Relaxed structures from a DFT study of interstitial H near the interface of amorphous Al2O3 on amorphous InGaZnO4

They can include metastable forms and reference structures, such as a clean host or a free molecule. Learned potentials proposed many of the starting structures, and made any amorphous part.

A periodic cell (Al52Ga20HIn20O158Zn20, charge -1), relaxed in r2SCAN:
271
Lattice="11 0 0 0 11 0 0 0 25.6374" pbc="T T T"
O 7.577 9.497 0.215
O 0.286 9.932 0.221
Ga 8.275 3.78 0.331
In 2.548 3.967 0.514
O 5.664 7.18 0.6
Zn 3.562 0.562 0.729
Zn 7.017 0.28 0.773
Ga 5.672 5.308 1.086
O 8.934 5.37 1.073
In 3.556 7.533 1.108
O 1.379 7.739 1.137
In 9.414 9.109 1.064
O 5.846 3.254 1.177
In 10.931 6.163 1.205
O 3.819 5.403 1.311
O 9.079 2.699 1.609
O 3.326 9.823 1.603
O 0.384 0.983 1.741
O 3.078 2.233 1.66
Zn 10.982 2.912 1.679
Zn 1.447 9.663 1.861
O 0.929 4.501 2.178
O 5.79 0.323 2.359
O 8.738 10.667 2.398
O 9.629 7.568 2.538
Ga 5.761 2.155 2.591
O 6.373 5.582 2.85
Zn 8.416 5.853 2.955
Ga 10.319 0.326 3.082
O 4.271 7.716 3.104
Ga 2.813 2.066 3.462
Zn 8.837 2.918 3.523
O 0.355 9.756 3.492
In 4.232 9.904 3.518
O 1.03 6.752 3.704
O 7.138 2.138 3.818
O 4.563 2.729 3.904
Zn 4.96 4.745 3.985
Ga 1.308 4.909 3.991
Ga 10.702 8.005 3.999
In 7.333 10.965 4.138
O 2.866 0.395 4.164
O 9.366 4.604 4.23
O 1.566 3.04 4.336
Zn 2.849 7.154 4.318
In 6.013 7.356 4.315
O 10.068 1.507 4.46
O 5.993 9.421 4.473
O 3.176 5.221 4.587
O 7.924 6.931 4.987
O 2.931 8.881 5.149
Zn 1.556 10.226 5.052
O 8.75 10.086 5.427
Ga 5.692 2.485 5.516
O 6.155 4.29 5.523
Zn 0.113 2.995 5.667
O 10.649 8.179 5.8
O 6.53 0.932 5.934
O 0.833 4.962 5.922
In 8.291 5.025 5.955
O 5.022 6.874 6.141
In 9.742 0.58 6.446
In 2.777 4.156 6.456
O 4.118 2.422 6.612
In 8.627 8.285 6.587
Zn 0.266 6.584 6.779
O 0.803 10.808 6.755
O 9.709 2.675 7.01
In 3.86 8.356 6.97
Zn 2.711 0.987 7.101
O 1.487 2.58 7.173
Zn 5.657 5.449 7.357
O 9.374 6.359 7.395
O 4.11 10.472 7.36
O 1.732 7.728 7.644
In 6.304 10.888 7.688
O 7.402 4.468 7.78
O 7.003 8.891 7.82
Ga 0.785 9.335 7.903
O 8.405 0.467 8.111
O 4.014 4.584 8.119
In 8.063 2.593 8.474
O 6.047 1.906 8.643
Ga 4.386 2.75 8.562
O 10.093 9.092 8.664
In 0.235 3.102 8.778
Zn 8.485 5.577 9.008
O 4.174 8.394 9.092
O 3.255 1.26 9.16
O 5.958 6.169 9.259
Ga 3.821 10.298 9.268
O 1.907 9.839 9.375
O 9.418 3.874 9.599
Zn 2.256 7.681 9.608
In 6.307 8.206 9.679
O 10.822 1.279 9.771
In 9.282 10.903 9.95
O 1.74 3.91 9.975
O 5.589 10.487 9.965
Zn 1.544 0.579 10.136
Ga 9.993 7.924 10.166
Ga 4.689 5.3 10.251
O 8.333 7.074 10.28
O 4.583 3.417 10.409
O 0.522 6.982 10.423
Zn 6.065 1.416 10.59
O 8.024 1.526 10.604
O 3.217 6.426 10.76
Ga 2.893 2.981 11.157
O 9.784 9.392 11.349
In 9.292 2.857 11.545
In 1.31 5.374 11.551
O 2.18 1.395 11.748
Zn 7.529 6.207 11.936
O 3.387 9.368 11.853
O 5.455 5.929 11.981
Ga 4.237 7.52 11.976
O 5.904 8.49 11.999
O 0.012 3.731 12.129
Zn 5.08 10.352 12.235
O 5.273 1.262 12.338
O 8.157 4.443 12.396
O 2.851 4.203 12.519
O 10.122 1.21 12.882
Ga 0.97 1.306 13.108
Ga 9.803 8.881 13.11
Zn 4.375 4.89 13.347
O 8.318 7.684 13.261
Ga 2.309 9.148 13.342
O 3.285 7.36 13.527
O 0.578 8.278 13.466
O 0.71 5.582 13.675
Ga 5.922 2.069 13.8
Ga 6.705 8.424 13.764
Al 0.051 3.996 13.855
O 5.883 3.893 14.028
O 1.508 10.772 13.977
Al 7.814 4.066 14.067
O 6.311 10.18 14.089
O 7.741 2.235 14.235
O 1.03 2.631 14.38
O 9.492 9.882 14.616
Al 0.713 6.966 14.66
In 9.351 0.992 14.839
O 9.562 3.981 14.846
O 7.48 5.562 15.038
O 3.108 9.23 15.146
O 5.754 7.568 15.243
O 4.121 5.681 15.339
Al 3.67 7.506 15.335
O 5.322 1.427 15.485
O 10.254 7.191 15.622
Al 1.933 10.419 15.704
Al 6.2 10.883 15.685
Al 5.823 5.631 15.755
O 2.006 6.774 15.801
O 3.077 3.385 15.912
Al 8.693 6.439 16.006
Al 1.426 2.527 16.135
Al 2.531 5.064 16.142
Al 9.842 8.92 16.068
O 7.838 0.231 16.308
H 7.459 2.518 16.335
O 2.216 0.983 16.376
O 10.501 1.925 16.444
O 0.761 4.286 16.445
O 8.211 8.163 16.398
O 0.451 9.649 16.439
Al 4.568 2.714 16.511
Al 10.025 3.702 16.637
O 5.73 4.067 16.764
O 5.546 9.71 16.808
Al 6.511 8.155 16.942
O 7.802 2.686 17.238
O 8.893 5.07 17.169
O 4.004 7.661 17.326
O 6.635 6.306 17.405
Al 7.217 4.421 17.651
O 2.725 10.134 17.755
Al 7.852 0.987 17.885
O 2.657 5.218 17.921
Al 4.213 9.309 17.881
O 4.256 1.904 18.03
Al 2.594 1.01 18.23
O 1.511 2.541 18.155
Al 0.982 9.545 18.155
Al 2.796 6.886 18.385
O 10.166 3.432 18.507
Al 1.212 4.322 18.554
O 1.379 7.891 18.582
O 10.2 9.048 18.646
O 6.42 0.443 18.71
Al 10.859 1.791 18.736
O 6.761 8.466 18.725
O 9.307 0.775 18.811
O 0.844 0.191 18.877
O 0.092 5.679 18.862
Al 7.211 6.778 19.179
Al 9.45 4.967 19.272
Al 10.698 7.37 19.291
O 7.478 4.654 19.366
O 8.943 6.761 19.351
Al 5.067 1.442 19.568
O 4.56 9.299 19.667
Al 9.487 10.256 19.725
Al 6.365 9.904 19.858
O 3.298 0.806 19.979
O 3.473 6.749 20.017
O 1.858 4.258 20.339
O 5.956 6.34 20.351
O 0.417 1.907 20.515
O 5.977 2.745 20.486
O 7.986 10.153 20.551
Al 0.977 0.19 20.771
Al 6.143 4.573 20.809
Al 4.868 7.716 20.807
O 2.003 9.7 20.838
O 5.556 0.295 20.949
O 9.786 4.66 20.991
O 0.101 7.413 21.016
Al 3.719 10.344 21.043
Al 2.948 5.455 21.082
O 10.434 10.382 21.148
Al 1.3 3.02 21.487
O 6.242 8.72 21.474
O 4.372 4.53 21.628
Al 1.632 8.153 21.795
Al 6.592 1.618 21.863
Al 0.072 5.752 21.868
O 3.638 8.367 22.013
O 1.86 6.298 22.189
Al 7.591 9.603 22.191
O 8.25 2.326 22.271
O 7.174 4.845 22.309
Al 8.845 4.182 22.424
O 2.688 2.452 22.499
O 1.027 0.434 22.576
O 0.498 4.016 22.673
O 3.858 10.932 22.82
Al 4.137 3.353 22.935
Al 10.609 10.241 22.93
O 6.986 0.089 23.047
O 9.064 9.073 23.029
O 5.599 2.378 23.15
O 9.776 5.936 23.112
O 0.753 8.833 23.287
Al 2.477 0.874 23.352
O 5.016 6.478 23.453
Al 4.144 7.946 23.645
Al 6.551 5.777 23.701
Al 9.271 7.455 23.798
Al 5.347 10.852 23.801
Al 8.708 1.737 23.901
O 10.001 0.548 24.202
O 9.315 3.55 24.195
O 7.56 7.174 24.189
O 5.367 9.135 24.26
Al 0.093 3.968 24.359
O 4.045 3.491 24.691
O 2.827 8.05 24.768
O 2.157 0.582 25.01
Al 5.706 2.656 25.046
Al 1.042 8.393 25.033
O 6.662 4.617 25.073
O 7.503 1.974 25.197
O 0.977 5.193 25.226
O 10.26 7.673 25.247
Al 6.564 8.242 25.218
O 5.199 0.835 25.271
O 0.576 2.606 25.358
Al 0.448 0.771 25.531

A periodic cell (Al52Ga20HIn20O158Zn20, charge -1), relaxed in r2SCAN:
271
Lattice="11 0 0 0 11 0 0 0 25.6374" pbc="T T T"
O 7.576 9.496 0.213
O 0.286 9.927 0.223
Ga 8.281 3.777 0.326
In 2.552 3.962 0.509
O 5.677 7.186 0.627
Zn 6.999 0.276 0.749
Zn 3.558 0.557 0.719
Ga 5.675 5.306 1.086
O 8.941 5.362 1.083
In 3.559 7.529 1.105
O 1.379 7.733 1.139
In 9.412 9.105 1.06
O 5.835 3.245 1.174
In 10.933 6.158 1.203
O 3.821 5.4 1.309
O 9.077 2.691 1.606
O 3.327 9.82 1.602
O 0.386 0.978 1.738
O 3.071 2.224 1.657
Zn 10.98 2.905 1.666
Zn 1.448 9.658 1.86
O 0.927 4.49 2.181
O 5.795 0.313 2.354
O 8.749 10.654 2.409
O 9.627 7.566 2.539
Ga 5.764 2.145 2.585
O 6.372 5.568 2.856
Zn 8.418 5.848 2.959
Ga 10.328 0.32 3.082
O 4.263 7.711 3.106
Ga 2.812 2.053 3.458
Zn 8.836 2.909 3.517
O 0.362 9.75 3.497
In 4.234 9.897 3.516
O 1.025 6.743 3.707
O 7.138 2.126 3.817
O 4.564 2.714 3.9
Zn 4.959 4.729 3.982
Ga 1.307 4.9 3.989
Ga 10.701 8.001 3.998
In 7.337 10.951 4.128
O 2.865 0.383 4.165
O 9.362 4.589 4.237
Zn 2.842 7.148 4.316
In 6.005 7.343 4.312
O 1.582 3.033 4.353
O 10.072 1.498 4.463
O 5.996 9.409 4.467
O 3.177 5.216 4.582
O 7.918 6.918 4.981
Zn 1.557 10.214 5.06
O 2.932 8.869 5.158
O 8.744 10.074 5.433
Ga 5.69 2.465 5.511
O 6.149 4.272 5.527
Zn 0.104 2.988 5.664
O 10.645 8.168 5.8
O 6.537 0.916 5.931
O 0.831 4.949 5.92
In 8.275 5.013 5.952
O 5.029 6.862 6.148
In 9.738 0.566 6.449
In 2.775 4.126 6.433
O 4.113 2.392 6.603
In 8.62 8.269 6.581
Zn 0.262 6.571 6.775
O 0.8 10.791 6.765
O 9.71 2.658 7.019
In 3.856 8.335 6.976
Zn 2.708 0.967 7.099
O 1.481 2.563 7.176
Zn 5.644 5.429 7.366
O 9.367 6.347 7.388
O 4.113 10.452 7.363
O 1.725 7.712 7.656
In 6.304 10.871 7.682
O 7.398 4.458 7.784
O 7.004 8.876 7.827
Ga 0.782 9.32 7.917
O 8.405 0.456 8.122
O 3.998 4.559 8.101
In 8.061 2.584 8.474
O 6.042 1.895 8.633
Ga 4.376 2.737 8.556
O 10.095 9.079 8.69
In 0.242 3.092 8.78
Zn 8.485 5.572 9.003
O 4.167 8.378 9.099
O 3.247 1.248 9.155
O 5.949 6.147 9.272
Ga 3.814 10.283 9.268
O 1.903 9.834 9.384
O 9.423 3.872 9.594
Zn 2.255 7.65 9.617
In 6.303 8.187 9.683
O 10.804 1.294 9.832
O 1.723 3.907 10.005
O 5.576 10.475 9.977
In 9.275 10.886 9.965
Zn 1.539 0.577 10.137
Ga 9.996 7.911 10.192
Ga 4.7 5.282 10.291
O 8.337 7.05 10.293
O 4.578 3.401 10.409
O 0.524 6.966 10.453
Zn 6.063 1.402 10.571
O 8.018 1.522 10.621
O 3.221 6.407 10.776
Ga 2.89 2.985 11.173
O 9.779 9.377 11.377
In 9.325 2.85 11.52
In 1.304 5.361 11.599
O 2.174 1.395 11.754
Zn 7.529 6.185 11.944
O 3.373 9.341 11.863
O 5.465 5.913 12.003
Ga 4.234 7.509 11.985
O 5.902 8.474 12.006
O 0.014 3.712 12.18
Zn 5.076 10.319 12.221
O 5.25 1.232 12.311
O 8.147 4.394 12.413
O 2.873 4.2 12.543
O 10.088 1.208 12.929
Ga 0.958 1.309 13.107
Ga 9.797 8.84 13.135
O 8.303 7.658 13.27
Ga 2.291 9.127 13.348
Zn 4.361 4.946 13.412
O 3.295 7.322 13.538
O 0.574 8.245 13.478
O 0.675 5.564 13.712
Ga 5.763 2.07 13.782
Ga 6.698 8.419 13.78
Al 0.02 3.977 13.92
O 5.891 3.86 13.99
O 1.487 10.763 13.969
Al 7.784 4.112 14.09
O 6.304 10.181 14.091
O 7.676 2.185 14.399
O 1.011 2.605 14.399
Al 0.689 6.951 14.695
O 9.502 9.823 14.652
In 9.473 0.896 14.908
O 9.499 3.917 14.862
O 7.455 5.573 15.077
O 3.109 9.227 15.127
Al 3.672 7.505 15.345
O 5.743 7.595 15.263
H 7.512 2.243 15.373
O 4.138 5.678 15.375
O 5.291 1.423 15.476
O 10.246 7.183 15.67
Al 1.953 10.43 15.696
Al 6.204 10.886 15.691
O 2.006 6.77 15.804
O 3.076 3.393 15.903
Al 5.823 5.683 15.876
Al 8.673 6.448 16.066
Al 9.854 8.906 16.149
Al 1.416 2.527 16.156
Al 2.5 5.056 16.151
O 7.85 0.238 16.288
O 2.246 0.992 16.361
O 0.711 4.258 16.431
O 8.206 8.179 16.416
O 0.472 9.664 16.426
O 10.548 1.87 16.482
Al 4.569 2.735 16.52
Al 9.877 3.592 16.69
O 5.745 4.066 16.797
O 5.54 9.732 16.824
Al 6.518 8.191 16.962
O 8.029 2.746 17.182
O 8.905 5.103 17.22
O 3.982 7.665 17.326
O 6.621 6.359 17.415
Al 7.28 4.277 17.651
O 2.734 10.146 17.741
Al 7.889 1.109 17.828
O 2.613 5.215 17.922
Al 4.208 9.307 17.889
O 4.267 1.917 18.023
Al 0.996 9.563 18.138
Al 2.614 1.021 18.222
O 1.53 2.533 18.151
Al 2.766 6.884 18.38
O 10.248 3.46 18.545
Al 1.139 4.317 18.531
O 1.373 7.919 18.588
O 10.176 9.064 18.575
O 6.467 0.511 18.685
Al 10.88 1.784 18.746
O 6.757 8.486 18.74
O 9.322 0.792 18.794
O 0.858 0.185 18.882
O 0.084 5.724 18.857
Al 7.197 6.77 19.17
Al 9.446 5.008 19.256
Al 10.685 7.399 19.29
O 7.467 4.68 19.358
O 8.929 6.798 19.367
Al 5.096 1.467 19.549
O 4.562 9.32 19.666
Al 9.481 10.273 19.692
Al 6.381 9.941 19.836
O 3.317 0.826 19.964
O 3.466 6.758 20.001
O 1.831 4.268 20.329
O 5.948 6.356 20.36
O 0.427 1.894 20.522
O 5.981 2.768 20.487
O 7.994 10.166 20.545
Al 0.98 0.179 20.771
Al 6.143 4.591 20.806
Al 4.863 7.736 20.794
O 2.031 9.711 20.849
O 5.571 0.314 20.927
O 9.777 4.683 20.978
O 0.103 7.436 21.012
Al 3.736 10.382 21.023
Al 2.936 5.457 21.059
O 10.442 10.354 21.12
Al 1.297 3.026 21.479
O 6.23 8.743 21.479
O 4.362 4.542 21.623
Al 0.068 5.761 21.85
Al 1.647 8.154 21.793
Al 6.597 1.634 21.858
O 3.634 8.331 22.021
O 1.851 6.292 22.179
Al 7.591 9.609 22.178
O 8.257 2.333 22.269
O 7.176 4.849 22.311
Al 8.853 4.191 22.416
O 2.682 2.454 22.497
O 1.02 0.422 22.575
O 0.477 4.008 22.665
O 3.865 10.937 22.805
Al 4.133 3.361 22.928
Al 10.606 10.23 22.913
O 6.984 0.095 23.04
O 9.061 9.074 23.022
O 5.599 2.39 23.144
O 9.78 5.939 23.108
Al 2.474 0.87 23.341
O 0.753 8.828 23.286
O 5.015 6.456 23.513
Al 6.56 5.77 23.709
Al 4.144 7.928 23.65
Al 9.273 7.457 23.792
Al 5.348 10.842 23.792
Al 8.708 1.736 23.897
O 9.998 0.543 24.197
O 9.312 3.552 24.2
O 7.565 7.171 24.196
O 5.362 9.129 24.264
Al 0.092 3.964 24.353
O 4.043 3.486 24.688
O 2.826 8.047 24.773
O 2.157 0.574 25.001
Al 5.704 2.653 25.039
Al 1.041 8.39 25.031
O 6.672 4.614 25.084
O 7.501 1.969 25.193
O 0.978 5.184 25.227
O 10.259 7.671 25.247
Al 6.562 8.236 25.219
O 5.197 0.829 25.261
O 0.575 2.599 25.352
Al 0.446 0.764 25.521

A periodic cell (Al52Ga20HIn20O158Zn20, charge +1), relaxed in r2SCAN:
271
Lattice="11 0 0 0 11 0 0 0 25.6374" pbc="T T T"
O 7.572 9.477 0.229
O 0.279 9.914 0.237
Ga 8.29 3.751 0.314
In 2.565 3.951 0.499
O 5.686 7.175 0.632
Zn 6.956 0.253 0.701
Zn 3.55 0.544 0.694
Ga 5.686 5.297 1.075
O 8.954 5.334 1.083
In 3.569 7.511 1.088
O 1.387 7.718 1.141
In 9.411 9.088 1.054
O 5.853 3.235 1.177
In 10.94 6.143 1.179
O 3.833 5.382 1.327
O 3.086 2.21 1.649
O 9.084 2.668 1.609
Zn 10.987 2.897 1.648
O 3.336 9.815 1.603
O 0.405 0.971 1.742
Zn 1.459 9.644 1.845
O 0.922 4.48 2.19
O 5.817 0.293 2.362
O 8.776 10.613 2.446
O 9.636 7.545 2.54
Ga 5.784 2.126 2.576
O 6.386 5.57 2.86
Zn 8.434 5.82 2.942
Ga 10.351 0.308 3.077
O 4.287 7.704 3.094
Ga 2.835 2.036 3.444
Zn 8.845 2.892 3.507
O 0.384 9.736 3.496
In 4.258 9.888 3.498
O 1.04 6.728 3.726
O 7.15 2.107 3.824
O 4.586 2.698 3.894
Zn 4.97 4.71 3.96
Ga 1.329 4.885 3.982
Ga 10.72 7.991 3.981
In 7.356 10.93 4.121
O 2.899 0.376 4.174
O 9.349 4.569 4.249
Zn 2.862 7.134 4.285
In 6.022 7.334 4.29
O 1.622 3.02 4.362
O 10.095 1.478 4.471
O 6.007 9.4 4.48
O 3.196 5.203 4.577
O 7.918 6.916 4.997
Zn 1.583 10.207 5.035
O 2.943 8.853 5.134
Ga 5.723 2.446 5.494
O 6.163 4.26 5.517
O 8.751 10.062 5.452
Zn 0.126 2.956 5.653
O 10.644 8.146 5.785
O 6.595 0.916 5.946
O 0.844 4.916 5.918
In 8.268 5.01 5.947
O 5.049 6.852 6.127
In 9.75 0.551 6.447
In 2.792 4.073 6.398
O 4.154 2.36 6.594
In 8.644 8.252 6.582
Zn 0.274 6.548 6.736
O 0.799 10.766 6.727
In 3.87 8.319 6.937
O 9.734 2.626 7.017
Zn 2.751 0.949 7.085
O 1.505 2.521 7.162
Zn 5.645 5.409 7.347
O 4.133 10.427 7.315
O 9.384 6.324 7.383
O 1.734 7.701 7.608
In 6.337 10.842 7.667
O 7.416 4.434 7.774
O 7.034 8.84 7.81
Ga 0.796 9.306 7.879
O 8.432 0.425 8.119
O 4.004 4.537 8.05
In 8.08 2.558 8.471
Ga 4.414 2.729 8.546
O 6.075 1.884 8.644
O 10.106 9.071 8.635
In 0.255 3.055 8.77
Zn 8.504 5.535 9.003
O 3.314 1.199 9.137
O 4.183 8.354 9.05
O 5.942 6.133 9.244
Ga 3.859 10.253 9.225
O 1.934 9.796 9.336
O 9.434 3.824 9.589
Zn 2.256 7.647 9.57
O 10.908 1.188 9.658
In 6.295 8.166 9.656
O 5.676 10.415 9.833
O 1.734 3.901 9.949
In 9.344 10.903 9.948
Zn 1.62 0.531 10.131
Ga 9.984 7.904 10.132
O 8.321 7.064 10.231
Ga 4.694 5.29 10.285
O 4.569 3.419 10.374
O 0.502 6.953 10.366
Zn 6.104 1.306 10.557
O 8.062 1.489 10.582
O 3.21 6.426 10.739
Ga 2.893 2.989 11.145
O 9.749 9.373 11.305
In 1.291 5.365 11.531
In 9.259 2.849 11.585
O 2.193 1.399 11.722
O 3.392 9.384 11.822
Zn 7.524 6.232 11.933
O 5.447 5.936 11.976
Ga 4.23 7.522 11.958
O 5.904 8.491 11.95
O 0 3.718 12.109
O 5.278 1.229 12.273
O 8.145 4.469 12.349
Zn 5.04 10.334 12.347
O 2.856 4.224 12.484
O 10.131 1.166 12.812
Ga 0.971 1.3 13.077
Ga 9.798 8.898 13.087
O 8.31 7.702 13.208
Ga 2.3 9.15 13.318
Zn 4.36 4.893 13.372
O 0.565 8.28 13.406
O 3.271 7.373 13.496
O 0.685 5.596 13.621
Ga 5.933 2.056 13.733
Ga 6.702 8.416 13.749
Al 0.047 4.003 13.844
O 1.51 10.77 13.945
O 5.885 3.87 13.964
Al 7.793 4.075 14.024
O 7.768 2.22 14.067
O 6.273 10.171 14.06
O 1.024 2.625 14.335
Al 0.697 6.974 14.619
O 9.479 9.891 14.586
In 9.348 1.006 14.799
O 9.535 3.973 14.801
O 7.46 5.582 14.987
O 3.115 9.243 15.106
O 5.748 7.585 15.215
O 4.122 5.693 15.307
Al 3.658 7.517 15.314
O 5.334 1.442 15.428
O 10.237 7.201 15.571
Al 1.94 10.427 15.685
Al 6.186 10.891 15.663
Al 5.821 5.668 15.756
O 1.995 6.78 15.753
O 3.074 3.398 15.863
Al 8.679 6.445 15.973
Al 9.838 8.928 16.047
Al 1.42 2.536 16.094
Al 2.511 5.071 16.109
O 7.825 0.255 16.261
O 2.218 0.998 16.338
O 10.488 1.932 16.392
H 7.379 2.519 16.358
O 0.745 4.293 16.356
O 8.202 8.175 16.361
O 0.451 9.652 16.4
Al 4.566 2.729 16.463
Al 10.017 3.707 16.603
O 5.737 4.08 16.717
O 5.542 9.718 16.788
Al 6.515 8.172 16.933
O 8.879 5.071 17.124
O 7.783 2.687 17.229
O 3.992 7.665 17.294
O 6.63 6.321 17.379
Al 7.213 4.425 17.632
O 2.721 10.143 17.706
Al 7.856 0.983 17.858
O 2.64 5.222 17.884
Al 4.205 9.313 17.859
O 4.266 1.916 17.982
O 1.501 2.554 18.114
Al 0.976 9.551 18.119
Al 2.597 1.024 18.191
Al 2.789 6.886 18.363
O 10.156 3.433 18.471
Al 1.222 4.322 18.561
O 1.379 7.9 18.556
O 10.195 9.048 18.604
O 6.423 0.444 18.685
Al 10.857 1.794 18.72
O 6.761 8.47 18.712
O 9.312 0.769 18.779
O 0.097 5.675 18.842
O 0.85 0.194 18.851
Al 7.214 6.779 19.169
O 7.475 4.673 19.344
Al 9.451 4.968 19.254
O 8.948 6.764 19.323
Al 10.703 7.372 19.268
Al 5.076 1.46 19.53
O 4.553 9.306 19.645
Al 9.484 10.249 19.697
Al 6.364 9.912 19.839
O 3.308 0.828 19.933
O 3.471 6.742 19.988
O 1.871 4.249 20.326
O 5.957 6.35 20.346
O 0.421 1.907 20.49
O 5.98 2.756 20.468
O 7.986 10.154 20.532
Al 0.972 0.185 20.747
Al 6.144 4.583 20.801
Al 4.857 7.726 20.777
O 2.025 9.713 20.836
O 5.552 0.307 20.925
O 9.786 4.662 20.973
O 0.11 7.416 20.995
Al 3.73 10.385 21.002
Al 2.951 5.456 21.07
O 10.438 10.363 21.119
Al 1.304 3.01 21.474
O 6.226 8.734 21.462
O 4.377 4.542 21.63
Al 6.592 1.625 21.843
Al 0.073 5.752 21.849
Al 1.646 8.15 21.78
O 3.629 8.313 22.009
O 1.853 6.284 22.178
Al 7.592 9.599 22.169
O 8.255 2.321 22.261
O 7.181 4.839 22.304
Al 8.855 4.173 22.409
O 2.691 2.445 22.493
O 1.012 0.439 22.555
O 0.487 3.997 22.657
O 3.855 10.921 22.795
Al 4.139 3.352 22.924
Al 10.609 10.229 22.904
O 6.987 0.086 23.032
O 9.062 9.065 23.015
O 5.603 2.376 23.141
O 9.786 5.925 23.106
Al 2.47 0.859 23.328
O 0.756 8.829 23.281
O 5.02 6.452 23.532
Al 4.143 7.923 23.639
Al 6.566 5.76 23.702
Al 9.278 7.447 23.782
Al 5.344 10.834 23.77
Al 8.705 1.714 23.884
O 10.001 0.528 24.201
O 9.318 3.533 24.199
O 7.572 7.158 24.195
Al 0.1 3.947 24.342
O 5.365 9.123 24.257
O 4.054 3.477 24.689
O 2.83 8.044 24.773
O 2.148 0.549 24.988
Al 5.712 2.648 25.03
Al 1.045 8.384 25.023
O 6.679 4.603 25.084
O 7.504 1.956 25.19
O 0.99 5.163 25.226
O 10.263 7.658 25.245
Al 6.561 8.221 25.208
O 5.2 0.814 25.255
O 0.584 2.587 25.352
Al 0.442 0.751 25.515
